Relaxed surfaces of Co3ZnN (Pm-3m)

Miller indices refer to the conventional cell with roughly a = 3.7 Å. A slab's termination, or an adsorbate's site, needn't be the most stable one. Unless it was free, the lattice is the bulk crystal's, which may come from another functional.

A (111) slab (24 Co, 8 N and 8 Zn atoms, net moment 33.9 μB), relaxed in r2SCAN:
40
Lattice="5.2603 0 0 0 9.111 0 0 0 22.61" pbc="T T F"
N 0 0.017 7.073
Zn 0 3.068 8.05
Co 1.264 0.742 8.076
Co 3.997 0.742 8.076
Zn 2.63 7.569 8.099
Co 0 7.663 8.076
Co 2.63 3.145 8.165
Co 1.417 5.25 8.165
Co 3.843 5.25 8.165
N 2.63 1.526 9.112
N 0 6.065 9.084
Co 2.63 0.018 10.226
Co 1.323 2.284 10.238
Co 3.937 2.284 10.238
Co 0 4.546 10.219
Co 1.309 6.818 10.214
Co 3.951 6.818 10.214
Zn 0 0 10.253
Zn 2.63 4.557 10.312
N 0 3.042 11.324
N 2.63 7.587 11.286
Zn 0 6.073 12.298
Co 0 1.501 12.384
Zn 2.63 1.519 12.357
Co 1.321 3.811 12.396
Co 3.939 3.811 12.396
Co 2.63 6.084 12.391
Co 1.307 8.345 12.372
Co 3.954 8.345 12.372
N 2.63 4.564 13.525
N 0 9.103 13.498
Co 1.213 5.379 14.445
Co 4.048 5.379 14.445
Co 0 7.485 14.445
Co 1.366 0.777 14.534
Co 3.894 0.777 14.534
Co 2.63 2.967 14.534
Zn 0 3.06 14.511
Zn 2.63 7.562 14.56
N 2.63 1.502 15.537

A (111) slab with S added as an adsorbate (48 Co, 16 N, 1 S and 16 Zn atoms, net moment 67.1 μB), relaxed in r2SCAN with the first 42 atoms held:
81
Lattice="5.2603 9.111 0 -5.2603 9.111 0 0 0 22.61" pbc="T T F"
N 0 0.017 5.823
N 0 9.128 5.823
Zn 0 3.068 6.8
Zn -2.63 7.569 6.849
Zn 2.63 7.569 6.849
Co 0 7.663 6.826
Co -3.997 9.853 6.826
Co -1.264 9.853 6.826
Co 1.264 9.853 6.826
Co 3.997 9.853 6.826
Zn 0 12.179 6.8
Co 0 16.774 6.826
Co -1.417 5.25 6.915
Co 1.417 5.25 6.915
Co -2.63 12.256 6.915
Co 2.63 12.256 6.915
Co -1.417 14.361 6.915
Co 1.417 14.361 6.915
N 0 6.065 7.834
N 0 15.177 7.834
N -2.63 10.637 7.862
N 2.63 10.637 7.862
Zn 0 0 9.003
Co 0 4.546 8.969
Co -1.309 6.818 8.964
Co 1.309 6.818 8.964
Co -2.63 9.129 8.976
Zn 0 9.111 9.003
Co 2.63 9.129 8.976
Co -3.937 11.395 8.988
Co -1.323 11.395 8.988
Co 1.323 11.395 8.988
Co 3.937 11.395 8.988
Co 0 13.657 8.969
Co -1.309 15.929 8.964
Co 1.309 15.929 8.964
Zn -2.63 4.557 9.062
Zn 2.63 4.557 9.062
N -2.63 7.587 10.036
N 2.63 7.587 10.036
N 0 3.042 10.074
N 0 12.153 10.074
Zn 0 15.184 11.039
Co 0 1.503 11.134
Co -1.318 3.825 11.149
Co 1.318 3.825 11.149
Co -2.635 6.078 11.137
Zn 0 6.07 11.082
Co 2.635 6.078 11.137
Co -3.955 8.349 11.116
Co -1.301 8.338 11.12
Co 1.301 8.338 11.12
Co 3.955 8.349 11.116
Zn -2.632 10.63 11.107
Co 0 10.613 11.132
Zn 2.632 10.63 11.107
Co -1.319 12.921 11.139
Co 1.319 12.921 11.139
N 0 9.102 12.24
N 0 18.217 12.244
N -2.613 13.674 12.265
N 2.613 13.674 12.265
Zn 0 3.03 13.243
Co 0 7.54 13.237
Co -1.206 14.491 13.198
Co 1.206 14.491 13.198
Co 0 16.596 13.185
Co -1.286 5.321 13.284
Co 1.286 5.321 13.284
Zn -2.648 7.571 13.275
Zn 2.648 7.571 13.275
Co -3.897 9.885 13.297
Co -1.372 9.886 13.27
Co 1.372 9.886 13.27
Co 3.897 9.885 13.297
Co -2.639 12.085 13.284
Co 2.639 12.085 13.284
Zn 0 12.161 13.267
N -2.619 10.619 14.281
N 2.619 10.619 14.281
S 0 6.09 14.837
